Relaxed point defects in CdZn2Mg2S5 (Cm)

Each is one defect in a periodic cell, named by the atoms that it adds and removes. Nearby atoms may have rearranged, and its site needn't be the most stable one. Unless it was free, the lattice is the bulk crystal's, which may come from another functional.

One S vacancy (Cd8Mg16S39Zn16, charge +2), relaxed in r2SCAN+rVV10:
79
Lattice="-3.4223 9.8832 -6.4122 -3.4223 -9.8832 -6.4122 -13.674 0 -0.008" pbc="T T T"
S -14.712 -2.094 -10.376
S -7.9 -2.102 -10.375
S -14.728 2.071 -10.422
S -7.883 2.077 -10.373
S -18.377 -0.007 -10.277
S -11.529 -0.018 -10.283
Mg -15.987 4.001 -9.68
Mg -9.146 4.027 -9.652
Mg -9.146 -4.064 -9.593
Mg -15.947 -4.031 -9.612
Zn -12.521 -2.012 -9.594
Zn -5.706 -2.007 -9.631
Cd -15.9 -0.012 -9.603
Cd -9.097 0.015 -9.573
Zn -12.536 1.986 -9.629
Zn -5.71 2.013 -9.583
S -9.077 -7.759 -7.307
S -15.998 -7.722 -7.338
S -5.688 -2.126 -7.32
S -12.55 2.136 -7.299
S -5.659 2.114 -7.272
S -9.072 7.77 -7.273
S -12.642 -5.873 -7.194
S -5.786 -5.849 -7.157
S -16.066 -4.024 -7.182
S -9.205 -4.048 -7.162
S -12.515 -2.111 -7.237
S -9.208 4.016 -7.2
S -16.06 4.073 -7.216
S -5.812 5.776 -7.219
S -12.587 5.865 -7.205
S -15.875 -0.009 -7.084
S -8.983 -0.004 -7.056
Zn -11.42 -4.022 -6.456
Cd -11.42 0.05 -6.462
Mg -14.829 2.054 -6.462
Cd -8.039 -9.851 -6.414
Mg -11.327 -7.797 -6.448
Mg -4.563 -7.794 -6.372
Zn -14.862 -5.865 -6.449
Zn -8 -5.911 -6.405
Zn -4.607 -3.972 -6.406
Mg -14.828 -2.079 -6.447
Mg -7.948 -2.096 -6.421
Cd -4.642 -0.025 -6.41
Mg -7.938 2.085 -6.422
Zn -11.394 3.955 -6.428
Zn -4.595 3.957 -6.36
Zn -8.043 5.868 -6.414
Mg -11.333 7.805 -6.381
Cd -14.599 -9.399 -6.252
Zn -14.566 5.44 -6.224
Mg -5.089 7.796 -6.244
S -14.831 -6.047 -4.111
S -8.002 -6.037 -4.074
S -11.401 -3.898 -4.085
S -4.576 -3.871 -4.077
S -11.413 3.874 -4.094
S -4.565 3.864 -4.055
S -14.82 5.998 -4.056
S -7.978 6.024 -4.076
S -14.76 -2.088 -3.981
S -7.861 -2.107 -3.989
S -14.726 2.114 -4.03
S -7.873 2.113 -3.992
Zn -12.527 -1.961 -3.875
S -11.504 0.03 -3.867
S -4.716 -0.014 -3.88
Mg -2.309 -4.077 -3.259
Mg -9.11 -4.037 -3.256
Cd -9.021 -0.003 -3.285
Cd -2.277 0.046 -3.27
Zn -12.552 2.031 -3.257
Zn -5.678 -2.019 -3.191
Zn -5.69 1.993 -3.217
Mg -9.136 4.037 -3.236
Mg -2.311 4.01 -3.173
S -8.953 -0.018 -0.73
S -2.154 0.025 -0.725

One S vacancy (Cd8Mg16S39Zn16, charge -2), relaxed in r2SCAN+rVV10:
79
Lattice="-3.4223 9.8832 -6.4122 -3.4223 -9.8832 -6.4122 -13.674 0 -0.008" pbc="T T T"
Cd -18.245 -0.012 -12.723
S -14.71 -2.169 -10.493
S -7.817 -2.058 -10.39
S -14.759 2.079 -10.426
S -7.836 2.061 -10.416
S -11.551 -0.009 -10.343
S -18.128 0.015 -10.215
Mg -15.995 -4.02 -9.668
Zn -12.563 -2.028 -9.659
Cd -9.107 0.001 -9.657
Mg -15.999 3.994 -9.651
Mg -9.077 -4.005 -9.625
Zn -5.594 -1.898 -9.551
Zn -5.618 1.929 -9.58
Zn -12.591 1.986 -9.625
Mg -9.1 3.994 -9.634
Cd -15.462 -0.069 -8.959
S -15.91 -7.774 -7.283
S -12.573 -2.127 -7.315
S -5.651 2.033 -7.26
S -12.663 2.081 -7.281
S -15.933 7.771 -7.311
S -9.129 -7.708 -7.241
S -12.633 -5.835 -7.201
S -5.773 -5.824 -7.2
S -16.043 -3.956 -7.206
S -9.175 -3.983 -7.166
S -5.551 -1.938 -7.218
S -16.061 3.957 -7.193
S -9.231 3.985 -7.181
S -12.66 5.814 -7.222
S -5.786 5.87 -7.215
S -9.118 7.706 -7.249
S -9.037 -0.004 -7.109
Mg -14.979 -1.748 -6.65
Cd -11.493 -0.005 -6.479
Mg -15.086 1.733 -6.518
Zn -4.628 3.942 -6.469
Mg -11.411 7.775 -6.459
Mg -11.416 -7.814 -6.412
Mg -4.533 -7.814 -6.449
Zn -7.99 -5.87 -6.392
Zn -14.865 -5.846 -6.429
Zn -11.438 -3.949 -6.431
Zn -4.603 -3.898 -6.449
Mg -7.851 -2.025 -6.449
Mg -7.916 2.045 -6.443
Zn -11.495 3.919 -6.444
Zn -14.881 5.853 -6.436
Zn -8.005 5.854 -6.408
Mg -4.536 7.833 -6.425
Cd -3.885 0.163 -6.237
S -14.864 -5.998 -4.086
S -7.969 -6.039 -4.051
S -11.456 -3.878 -4.085
S -4.597 -3.875 -4.078
S -14.74 -2.036 -4.145
S -14.695 2.086 -4.052
S -11.434 3.859 -4.094
S -4.593 3.864 -4.09
S -14.864 6.026 -4.089
S -7.932 6.003 -4.068
S -7.939 -2.132 -4.009
S -7.935 2.119 -4.003
S -11.541 -0.009 -3.921
S -4.905 -0.012 -3.684
Cd -2.387 0.027 -3.402
Mg -9.179 -4.071 -3.256
Mg -2.293 -3.966 -3.281
Zn -12.587 -1.988 -3.25
Cd -9.092 -0.006 -3.262
Mg -2.297 4.002 -3.265
Zn -5.769 -2.055 -3.164
Zn -12.537 1.985 -3.211
Zn -5.763 2.041 -3.165
Mg -9.164 4.062 -3.242
S -2.161 0.005 -0.772
S -8.996 -0.013 -0.741
Cd -4.608 0 -0.101

One S vacancy (Cd8Mg16S39Zn16, charge +1, atomic moments summing to 0.3 μB), relaxed in r2SCAN+rVV10:
79
Lattice="-3.4223 9.8832 -6.4122 -3.4223 -9.8832 -6.4122 -13.674 0 -0.008" pbc="T T T"
S -14.72 -2.09 -10.383
S -7.871 -2.098 -10.397
S -18.398 -0.01 -10.358
S -14.729 2.086 -10.403
S -7.886 2.094 -10.391
S -11.532 -0.007 -10.277
Cd -15.959 -0.003 -9.664
Mg -15.989 4.017 -9.667
Mg -15.952 -4.028 -9.605
Mg -9.142 -4.034 -9.629
Zn -12.529 -2.005 -9.605
Zn -5.703 -1.956 -9.58
Cd -9.08 0.004 -9.629
Zn -12.536 1.997 -9.627
Zn -5.697 1.985 -9.624
Mg -9.142 4.031 -9.636
S -15.929 -7.83 -7.293
S -9.132 -7.784 -7.28
S -12.523 -2.109 -7.254
S -5.673 -2.114 -7.271
S -12.527 2.146 -7.295
S -5.661 2.133 -7.292
S -9.093 7.784 -7.283
S -12.628 -5.866 -7.188
S -5.801 -5.852 -7.163
S -16.048 -4.065 -7.166
S -9.201 -4.039 -7.178
S -16.054 4.11 -7.199
S -9.174 4.052 -7.182
S -12.59 5.87 -7.19
S -5.728 5.898 -7.169
S -15.854 0.007 -7.118
S -8.98 0.003 -7.093
Zn -11.417 -4.007 -6.456
Cd -11.418 0.041 -6.469
Mg -14.814 2.083 -6.466
Cd -15.081 9.609 -6.53
Cd -8.008 -9.874 -6.407
Mg -11.427 -7.856 -6.43
Mg -4.52 -7.786 -6.409
Zn -14.844 -5.95 -6.431
Zn -8.026 -5.924 -6.408
Zn -4.593 -3.986 -6.4
Mg -14.83 -2.081 -6.448
Mg -7.951 -2.083 -6.42
Cd -4.611 0.011 -6.412
Mg -7.938 2.084 -6.424
Zn -11.38 3.971 -6.416
Zn -4.608 3.991 -6.381
Zn -7.982 5.933 -6.417
Mg -11.36 7.844 -6.4
Mg -4.518 7.866 -6.39
Zn -14.641 5.626 -6.252
S -14.835 -6.03 -4.086
S -8 -6.019 -4.069
S -11.403 -3.876 -4.078
S -4.564 -3.868 -4.062
S -11.415 3.874 -4.081
S -4.577 3.862 -4.058
S -7.989 6.022 -4.075
S -14.759 -2.075 -3.977
S -7.868 -2.092 -3.987
S -14.73 2.12 -4.031
S -7.887 2.09 -3.988
S -14.83 6.027 -4.032
S -4.701 0.001 -3.876
S -11.504 0.051 -3.89
Zn -12.526 -1.941 -3.727
Mg -2.299 -4.062 -3.211
Mg -9.113 -4.023 -3.239
Zn -5.676 -2.007 -3.201
Cd -9.037 -0.007 -3.188
Cd -2.267 0.058 -3.224
Zn -12.565 2.041 -3.2
Zn -5.703 1.996 -3.199
Mg -9.133 4.031 -3.229
Mg -2.315 4.024 -3.187
S -9.135 -0.044 -0.657
S -2.138 0.017 -0.692

One S vacancy (Cd8Mg16S39Zn16, charge -1, atomic moments summing to 0.5 μB), relaxed in r2SCAN+rVV10:
79
Lattice="-3.4223 9.8832 -6.4122 -3.4223 -9.8832 -6.4122 -13.674 0 -0.008" pbc="T T T"
Cd -18.252 -0.011 -12.765
S -14.741 -2.099 -10.433
S -7.835 -2.079 -10.374
S -14.799 2.002 -10.353
S -7.854 2.083 -10.399
S -11.549 -0.006 -10.3
S -18.203 0.018 -10.238
Mg -15.984 -4.024 -9.673
Zn -12.565 -2.026 -9.654
Cd -9.093 0.001 -9.651
Mg -15.986 3.997 -9.656
Mg -9.117 -4.017 -9.626
Zn -5.619 -1.933 -9.57
Zn -12.6 1.986 -9.62
Zn -5.641 1.976 -9.606
Mg -9.136 4.011 -9.637
Cd -15.759 -0.091 -8.991
S -15.924 -7.778 -7.288
S -9.128 -7.754 -7.274
S -12.564 -2.109 -7.309
S -5.63 2.04 -7.279
S -12.66 2.074 -7.273
S -15.943 7.774 -7.32
S -9.113 7.752 -7.283
S -12.609 -5.85 -7.186
S -5.787 -5.824 -7.203
S -16.047 -3.996 -7.211
S -9.183 -3.985 -7.168
S -5.533 -1.939 -7.236
S -16.069 4 -7.198
S -9.231 3.987 -7.182
S -12.641 5.83 -7.203
S -5.798 5.868 -7.22
S -9.018 -0.002 -7.107
Mg -14.927 -1.878 -6.628
Cd -11.458 0.002 -6.455
Cd -3.919 0.144 -6.46
Mg -15.03 1.874 -6.489
Zn -4.635 3.958 -6.459
Mg -11.404 -7.835 -6.373
Mg -4.531 -7.787 -6.423
Zn -14.844 -5.874 -6.445
Zn -8.013 -5.893 -6.42
Zn -11.435 -3.954 -6.42
Zn -4.605 -3.912 -6.449
Mg -7.847 -2.029 -6.449
Mg -7.905 2.048 -6.442
Zn -11.483 3.929 -6.432
Zn -14.868 5.879 -6.442
Zn -8.024 5.877 -6.435
Mg -11.398 7.799 -6.43
Mg -4.53 7.802 -6.402
S -14.844 -5.99 -4.104
S -8.005 -6.043 -4.07
S -11.441 -3.872 -4.077
S -4.596 -3.875 -4.086
S -14.764 -2.023 -4.14
S -11.425 3.854 -4.086
S -4.595 3.869 -4.092
S -14.85 6.021 -4.095
S -7.971 6.006 -4.087
S -7.896 -2.107 -4.009
S -14.727 2.06 -4.038
S -7.895 2.098 -4.004
S -11.54 -0.008 -3.906
S -4.749 -0.008 -3.883
Mg -2.298 -3.98 -3.282
Zn -12.589 -1.991 -3.257
Cd -9.085 -0.004 -3.254
Mg -2.304 4.012 -3.263
Mg -9.152 -4.039 -3.245
Zn -5.706 -1.998 -3.208
Cd -2.319 0.011 -3.211
Zn -12.543 1.987 -3.214
Zn -5.704 1.989 -3.207
Mg -9.143 4.031 -3.234
S -9 -0.009 -0.729
S -2.16 0.003 -0.669
Cd -4.616 0.001 -0.027

One Mg vacancy (Cd8Mg15S40Zn16, charge -2), relaxed in r2SCAN+rVV10:
79
Lattice="-3.4223 9.8832 -6.4122 -3.4223 -9.8832 -6.4122 -13.674 0 -0.008" pbc="T T T"
Cd -18.278 0.004 -12.813
S -14.742 -2.072 -10.402
S -7.882 -2.102 -10.415
S -7.887 2.077 -10.398
S -18.367 -0.002 -10.274
S -11.525 -0.014 -10.29
S -14.753 2.2 -10.338
Cd -15.875 0.12 -9.662
Zn -12.609 1.994 -9.672
Zn -5.639 2.08 -9.665
Mg -15.976 -4.018 -9.637
Mg -9.147 -4.032 -9.637
Zn -12.551 -2.004 -9.629
Zn -5.685 -1.997 -9.613
Cd -9.08 -0.011 -9.63
Mg -9.132 4.029 -9.649
S -15.932 -7.764 -7.298
S -9.13 -7.77 -7.276
S -12.52 -2.115 -7.303
S -5.693 -2.11 -7.269
S -12.508 2.11 -7.305
S -5.69 2.128 -7.295
S -15.92 7.787 -7.297
S -9.107 7.77 -7.289
S -12.624 -5.84 -7.217
S -5.779 -5.848 -7.201
S -16.032 -4.045 -7.191
S -9.206 -4.041 -7.193
S -16.052 4.044 -7.217
S -9.21 4.035 -7.19
S -5.785 5.841 -7.184
S -12.635 5.863 -7.183
S -15.833 -0.012 -7.093
S -9.005 -0.015 -7.084
Mg -14.827 2.135 -6.499
Mg -4.522 7.794 -6.453
Cd -8.034 -9.874 -6.415
Mg -4.527 -7.802 -6.421
Zn -8.003 -5.911 -6.417
Zn -4.569 -3.973 -6.416
Mg -14.79 -2.087 -6.416
Mg -7.97 -2.099 -6.396
Cd -11.462 -0.001 -6.417
Cd -4.595 0.026 -6.442
Mg -7.951 2.076 -6.438
Zn -11.448 3.989 -6.438
Zn -4.504 3.973 -6.43
Zn -14.902 5.843 -6.448
Zn -7.991 5.905 -6.433
Mg -11.394 7.814 -6.424
Mg -11.4 -7.755 -6.302
Zn -14.823 -5.918 -6.328
Zn -11.438 -3.979 -6.344
S -14.724 -6.042 -4.066
S -7.978 -6.018 -4.081
S -11.447 -3.912 -4.082
S -4.529 -3.878 -4.069
S -11.421 3.872 -4.088
S -4.603 3.857 -4.057
S -14.827 6.024 -4.074
S -8.001 6.01 -4.088
S -14.718 -2.087 -3.984
S -7.883 -2.123 -3.962
S -14.72 2.085 -4.022
S -7.9 2.074 -4.003
S -11.539 0.001 -3.879
S -4.705 -0.004 -3.881
Mg -2.303 4.026 -3.266
Mg -9.235 -4.069 -3.242
Mg -2.197 -4.119 -3.244
Zn -12.478 -2.083 -3.249
Zn -5.678 -2.027 -3.218
Cd -9.096 -0.024 -3.208
Cd -2.239 -0.004 -3.234
Zn -12.537 1.999 -3.213
Zn -5.714 1.995 -3.194
Mg -9.144 4.019 -3.223
S -8.987 0.031 -0.672
S -2.169 0.003 -0.682

One Zn vacancy (Cd8Mg16S40Zn15, charge -2), relaxed in r2SCAN+rVV10:
79
Lattice="-3.4223 9.8832 -6.4122 -3.4223 -9.8832 -6.4122 -13.674 0 -0.008" pbc="T T T"
S -14.731 -2.083 -10.428
S -7.892 -2.085 -10.423
S -14.748 2.1 -10.393
S -7.886 2.086 -10.406
S -18.375 0 -10.315
S -11.553 0.004 -10.308
Mg -9.134 -4.022 -9.652
Mg -15.948 4.125 -9.658
Mg -15.979 -4.01 -9.629
Zn -12.547 -2.001 -9.61
Zn -5.702 -1.995 -9.624
Cd -15.932 0.003 -9.638
Cd -9.103 -0.007 -9.64
Zn -12.553 2.01 -9.623
Zn -5.68 2.005 -9.628
Mg -9.143 4.023 -9.638
S -15.925 7.734 -7.364
S -15.92 -7.769 -7.299
S -9.109 -7.762 -7.286
S -12.506 -2.121 -7.308
S -5.688 -2.104 -7.277
S -12.505 2.095 -7.294
S -5.681 2.104 -7.285
S -9.104 7.766 -7.292
S -12.628 -5.852 -7.213
S -5.775 -5.85 -7.179
S -16.029 -4.023 -7.182
S -9.191 -4.039 -7.208
S -16.03 4.017 -7.182
S -9.203 4.027 -7.184
S -12.631 5.845 -7.197
S -5.788 5.849 -7.189
S -15.82 -0.015 -7.101
S -9.024 -0.004 -7.105
Mg -11.397 7.806 -6.457
Mg -4.452 7.805 -6.482
Mg -11.392 -7.795 -6.416
Mg -4.516 -7.819 -6.443
Zn -14.84 -5.917 -6.417
Zn -8 -5.9 -6.416
Zn -4.571 -3.968 -6.416
Mg -7.972 -2.076 -6.41
Cd -4.575 -0.002 -6.402
Mg -14.781 2.073 -6.412
Mg -7.961 2.062 -6.423
Zn -11.445 3.989 -6.433
Zn -4.573 3.985 -6.441
Zn -7.992 5.905 -6.429
Zn -14.889 5.97 -6.426
Zn -11.418 -3.998 -6.348
Mg -14.757 -2.085 -6.327
Cd -11.465 -0.026 -6.289
S -14.831 -6.012 -4.074
S -7.991 -6.013 -4.075
S -4.594 -3.875 -4.073
S -11.415 -3.847 -4.1
S -11.411 3.914 -4.092
S -4.575 3.868 -4.084
S -14.832 6.014 -4.054
S -7.992 6.021 -4.088
S -14.667 -2.12 -3.966
S -7.894 -2.071 -3.979
S -14.712 2.094 -3.98
S -7.884 2.087 -3.993
S -4.676 0.009 -3.861
S -11.595 -0.03 -3.825
Mg -9.213 -4.017 -3.262
Mg -2.276 -3.965 -3.258
Cd -2.163 -0.092 -3.255
Zn -12.461 1.977 -3.255
Zn -5.702 -1.992 -3.219
Cd -9.203 0.011 -3.237
Zn -5.697 1.999 -3.211
Mg -9.139 4.029 -3.242
Mg -2.291 4.017 -3.225
S -8.996 0.014 -0.681
S -2.167 -0.001 -0.68
Cd -11.483 -0.094 -0.084
Cd -4.594 -0.001 -0.026

One interstitial S atom (Cd8Mg16S41Zn16, charge -2), loosely relaxed in r2SCAN+rVV10:
81
Lattice="-3.4223 9.8832 -6.4122 -3.4223 -9.8832 -6.4122 -13.674 0 -0.008" pbc="T T T"
Cd -18.223 -0.023 -12.707
S -17.104 -2.028 -11.262
S -7.762 -2.078 -10.434
S -14.735 2.034 -10.423
S -7.973 2.231 -10.371
S -11.369 0.058 -10.273
S -14.281 -2.158 -10.213
S -18.593 0.372 -10.172
Mg -16.154 -3.864 -9.841
Zn -5.428 -2.065 -9.838
Cd -15.998 -0.138 -9.789
Mg -8.954 -4.043 -9.644
Cd -8.906 0.016 -9.638
Zn -12.547 1.976 -9.62
Mg -15.984 3.985 -9.641
Mg -9.23 4.128 -9.627
Zn -12.172 -2.008 -9.546
Zn -5.813 2.302 -9.537
S -5.623 -2.124 -7.41
S -15.975 7.781 -7.364
S -15.917 -7.781 -7.288
S -9.094 -7.782 -7.302
S -16.06 -4.015 -7.309
S -12.523 2.096 -7.289
S -9.208 7.768 -7.251
S -12.627 -5.802 -7.201
S -9.151 -4.034 -7.195
S -12.378 -2.087 -7.224
S -15.851 0.005 -7.205
S -5.715 2.206 -7.21
S -16.037 4.056 -7.209
S -9.221 4.07 -7.175
S -12.608 5.808 -7.239
S -5.793 5.886 -7.212
S -5.788 -5.916 -7.08
S -8.937 0.014 -7.094
Mg -14.755 -2.072 -6.616
Zn -14.881 -5.86 -6.473
Zn -4.569 -3.966 -6.477
Mg -7.868 -2.078 -6.482
Cd -4.613 0.016 -6.529
Mg -14.83 2.078 -6.463
Mg -11.377 -7.766 -6.449
Mg -4.494 -7.846 -6.371
Zn -8.012 -5.925 -6.4
Zn -11.369 -3.984 -6.398
Cd -11.37 0.049 -6.387
Mg -7.978 2.128 -6.405
Zn -11.451 3.986 -6.421
Zn -4.543 4.027 -6.406
Zn -8.007 5.952 -6.414
Mg -4.524 7.824 -6.442
Cd -8.064 9.845 -6.397
Zn -14.798 5.999 -6.236
Mg -11.536 7.822 -6.182
S -8.063 -6.002 -4.072
S -14.832 -5.875 -4.122
S -11.424 -3.898 -4.077
S -4.598 -3.826 -4.103
S -14.723 -2.103 -4.143
S -4.643 3.752 -4.075
S -11.477 3.924 -4.082
S -7.792 5.967 -4.08
S -7.89 -2.101 -4.046
S -14.712 1.892 -4.026
S -7.995 2.121 -3.985
S -11.544 -0.002 -3.873
S -4.756 -0.018 -3.935
S -15.136 5.478 -3.944
Mg -2.317 -3.952 -3.25
Mg -9.164 -4.007 -3.228
Zn -12.57 -2.024 -3.249
Zn -5.733 -1.998 -3.171
Cd -2.303 -0.129 -3.248
Cd -9.099 -0.027 -3.243
Zn -5.815 1.949 -3.229
Zn -12.528 2.025 -3.203
Mg -9.189 4.131 -3.247
Mg -2.46 3.589 -3.069
S -8.932 0.067 -0.764
S -2.197 0.002 -0.702

One interstitial S atom (Cd8Mg16S41Zn16, charge -1, atomic moments summing to 0.7 μB), loosely relaxed in r2SCAN+rVV10:
81
Lattice="-3.4223 9.8832 -6.4122 -3.4223 -9.8832 -6.4122 -13.674 0 -0.008" pbc="T T T"
Cd -18.284 -0.021 -12.729
S -17.194 -2.187 -11.096
S -7.783 -2.068 -10.43
S -14.716 2.051 -10.421
S -7.928 2.215 -10.391
S -14.341 -2.076 -10.261
S -11.368 0.072 -10.289
S -18.498 0.361 -10.198
Mg -16.052 -3.912 -9.77
Zn -5.527 -1.977 -9.753
Cd -15.962 -0.087 -9.72
Mg -15.976 4.003 -9.698
Mg -9.008 -4.025 -9.643
Zn -12.215 -1.956 -9.565
Cd -8.923 0.039 -9.627
Zn -12.532 1.987 -9.622
Zn -5.768 2.289 -9.562
Mg -9.196 4.11 -9.629
S -5.631 -2.123 -7.39
S -15.924 -7.77 -7.295
S -9.097 -7.784 -7.293
S -16.049 -4.018 -7.288
S -12.516 2.093 -7.29
S -16.08 3.99 -7.269
S -15.964 7.767 -7.349
S -9.205 7.767 -7.265
S -12.617 -5.826 -7.189
S -9.162 -4.036 -7.195
S -12.413 -2.092 -7.248
S -15.854 -0.005 -7.162
S -5.725 2.183 -7.235
S -9.215 4.06 -7.176
S -12.633 5.792 -7.239
S -5.803 5.884 -7.201
S -5.785 -5.887 -7.118
S -8.948 0.01 -7.091
Mg -14.76 -2.074 -6.557
Zn -14.864 -5.871 -6.467
Zn -4.562 -3.966 -6.463
Mg -7.891 -2.08 -6.468
Cd -4.616 0.022 -6.497
Mg -14.814 2.067 -6.466
Mg -11.379 -7.802 -6.44
Mg -4.508 -7.829 -6.394
Zn -8.011 -5.922 -6.404
Zn -11.382 -3.981 -6.414
Cd -11.379 0.028 -6.39
Mg -7.982 2.114 -6.388
Zn -11.438 3.97 -6.421
Zn -4.58 4.015 -6.42
Zn -14.872 5.867 -6.442
Zn -8.024 5.948 -6.413
Mg -4.532 7.822 -6.444
Cd -8.054 9.841 -6.412
Mg -11.52 7.764 -6.23
S -8.032 -6.005 -4.075
S -14.831 -5.862 -4.126
S -11.409 -3.874 -4.087
S -4.591 -3.824 -4.103
S -14.711 -2.086 -4.102
S -4.631 3.796 -4.085
S -11.441 3.917 -4.081
S -15.087 5.533 -4.105
S -7.853 5.995 -4.074
S -7.888 -2.086 -4.032
S -14.704 1.948 -4.027
S -7.968 2.096 -3.96
S -11.531 0.008 -3.869
S -4.739 -0.001 -3.922
Mg -9.144 -4.011 -3.246
Mg -2.316 -3.943 -3.238
Zn -12.548 -2.005 -3.245
Zn -5.723 -1.988 -3.185
Cd -2.286 -0.088 -3.247
Cd -9.099 -0.033 -3.186
Zn -12.517 2.03 -3.208
Zn -5.779 1.973 -3.215
Mg -9.157 4.099 -3.23
Mg -2.441 3.658 -3.098
S -8.991 0.004 -0.675
S -2.186 0.005 -0.704

One interstitial Mg atom (Cd8Mg17S40Zn16, charge +2), relaxed in r2SCAN+rVV10:
81
Lattice="-3.4223 9.8832 -6.4122 -3.4223 -9.8832 -6.4122 -13.674 0 -0.008" pbc="T T T"
S -14.783 -2.116 -10.422
S -11.79 0.001 -10.393
S -14.783 2.117 -10.422
S -7.846 -1.99 -10.322
S -18.423 0.002 -10.259
S -7.848 1.991 -10.324
Cd -9.446 0.001 -9.858
Mg -15.958 -4.08 -9.662
Zn -5.553 -2.205 -9.703
Zn -5.556 2.207 -9.706
Mg -15.959 4.081 -9.662
Mg -9.125 -4.012 -9.634
Zn -12.605 -2.062 -9.638
Cd -15.9 0.001 -9.649
Zn -12.606 2.064 -9.638
Mg -9.125 4.014 -9.634
Mg -6.788 0.001 -8.583
S -15.944 -7.761 -7.288
S -9.123 -7.738 -7.314
S -12.48 -2.108 -7.316
S -5.703 -2.007 -7.33
S -5.702 2.009 -7.331
S -12.481 2.109 -7.316
S -9.122 7.74 -7.313
S -15.944 7.762 -7.288
S -12.622 -5.824 -7.214
S -5.778 -5.833 -7.17
S -9.198 -4.053 -7.195
S -16.052 -3.992 -7.221
S -8.912 0.001 -7.248
S -16.052 3.993 -7.221
S -9.198 4.055 -7.196
S -12.622 5.826 -7.214
S -5.778 5.836 -7.17
S -15.768 0.001 -7.127
Zn -14.839 -5.871 -6.513
Zn -14.839 5.872 -6.512
Mg -11.395 -7.783 -6.443
Mg -4.533 -7.804 -6.401
Zn -8.002 -5.918 -6.415
Zn -11.416 -3.977 -6.427
Zn -4.558 -3.993 -6.423
Mg -14.749 -2.081 -6.427
Mg -7.999 -2.134 -6.378
Cd -11.459 0.001 -6.431
Mg -14.749 2.083 -6.427
Mg -7.998 2.136 -6.379
Zn -11.415 3.98 -6.428
Zn -4.557 3.996 -6.424
Zn -8.002 5.919 -6.415
Mg -11.394 7.786 -6.443
Mg -4.532 7.806 -6.399
Cd -4.422 0.002 -6.275
S -14.802 -5.879 -4.152
S -14.802 5.88 -4.151
S -7.969 -6.032 -4.087
S -4.583 -3.873 -4.104
S -11.386 -3.841 -4.096
S -11.385 3.842 -4.096
S -4.583 3.876 -4.105
S -7.969 6.034 -4.087
S -14.703 -2.062 -3.994
S -7.888 -2.074 -3.985
S -14.703 2.061 -3.994
S -7.887 2.076 -3.986
S -11.502 0.001 -3.905
S -4.675 0.001 -3.806
Mg -9.115 -4.04 -3.244
Mg -2.316 -3.951 -3.211
Zn -12.511 -1.994 -3.218
Zn -5.703 -2.019 -3.219
Cd -9.082 0.001 -3.167
Zn -12.511 1.995 -3.218
Zn -5.702 2.021 -3.219
Mg -9.115 4.042 -3.244
Mg -2.315 3.951 -3.211
Cd -2.209 -0.001 -3.147
S -9.016 0.001 -0.642
S -2.19 0.001 -0.599
Cd -4.677 0.001 -0.115
Cd -11.456 0.001 -0.041

One interstitial Cd atom (Cd9Mg16S40Zn16, charge +2), relaxed in r2SCAN+rVV10:
81
Lattice="-3.4223 9.8832 -6.4122 -3.4223 -9.8832 -6.4122 -13.674 0 -0.008" pbc="T T T"
Cd -11.448 0.004 -12.821
Cd -6.855 0.026 -11.796
S -7.885 -2.04 -10.477
S -7.891 2.066 -10.48
S -14.739 -2.109 -10.426
S -18.351 0.002 -10.375
S -14.738 2.107 -10.426
S -11.585 0.003 -10.301
Mg -9.182 -4.039 -9.664
Mg -9.187 4.061 -9.663
Mg -15.965 -4.051 -9.641
Zn -5.644 -2.052 -9.585
Zn -12.559 -2.016 -9.622
Cd -15.814 0 -9.613
Zn -12.56 2.02 -9.619
Zn -5.645 2.064 -9.586
Mg -15.964 4.047 -9.638
Cd -9.225 0.013 -9.504
S -9.03 -7.758 -7.314
S -5.88 -5.68 -7.285
S -12.54 -2.103 -7.298
S -5.695 -2.064 -7.299
S -12.538 2.102 -7.294
S -5.697 2.073 -7.302
S -5.867 5.694 -7.28
S -15.958 7.827 -7.253
S -9.026 7.765 -7.313
S -15.957 -7.839 -7.24
S -12.629 -5.857 -7.201
S -16.043 -4.064 -7.192
S -9.26 -4 -7.225
S -9.253 4.01 -7.223
S -16.037 4.055 -7.189
S -12.627 5.855 -7.199
S -15.853 -0.003 -7.096
S -9.015 0.004 -7.036
Mg -4.666 -7.566 -6.614
Mg -4.655 7.578 -6.589
Zn -4.581 -3.913 -6.451
Zn -4.577 3.92 -6.452
Mg -11.298 -7.747 -6.444
Zn -14.829 -5.922 -6.428
Zn -8.063 -5.847 -6.441
Zn -11.469 -3.962 -6.42
Mg -14.805 -2.093 -6.428
Mg -7.967 -2.097 -6.426
Cd -11.476 -0.002 -6.397
Cd -4.599 0.004 -6.381
Mg -14.803 2.084 -6.422
Mg -7.967 2.104 -6.425
Zn -11.462 3.961 -6.42
Zn -14.828 5.919 -6.431
Zn -8.051 5.857 -6.441
Mg -11.293 7.746 -6.443
S -14.811 -6.021 -4.101
S -8.014 -6.026 -4.114
S -11.413 -3.851 -4.077
S -4.592 -3.883 -4.124
S -11.416 3.844 -4.075
S -4.594 3.899 -4.126
S -14.811 6.029 -4.103
S -8.012 6.03 -4.114
S -14.717 -2.102 -3.978
S -7.857 -2.121 -4.007
S -14.719 2.104 -3.971
S -7.854 2.124 -4.006
S -4.684 0.005 -3.853
S -11.511 -0.002 -3.846
Mg -2.325 -4.053 -3.307
Cd -9.019 0.002 -3.344
Cd -2.233 -0.003 -3.287
Mg -2.326 4.063 -3.311
Mg -9.135 -4.034 -3.236
Zn -12.523 -1.997 -3.217
Zn -5.677 -2.014 -3.225
Zn -12.525 1.988 -3.213
Zn -5.672 2.028 -3.227
Mg -9.135 4.037 -3.237
S -8.734 -0.002 -0.795
S -2.082 0.003 -0.668
Cd -11.068 -0.021 -0.218
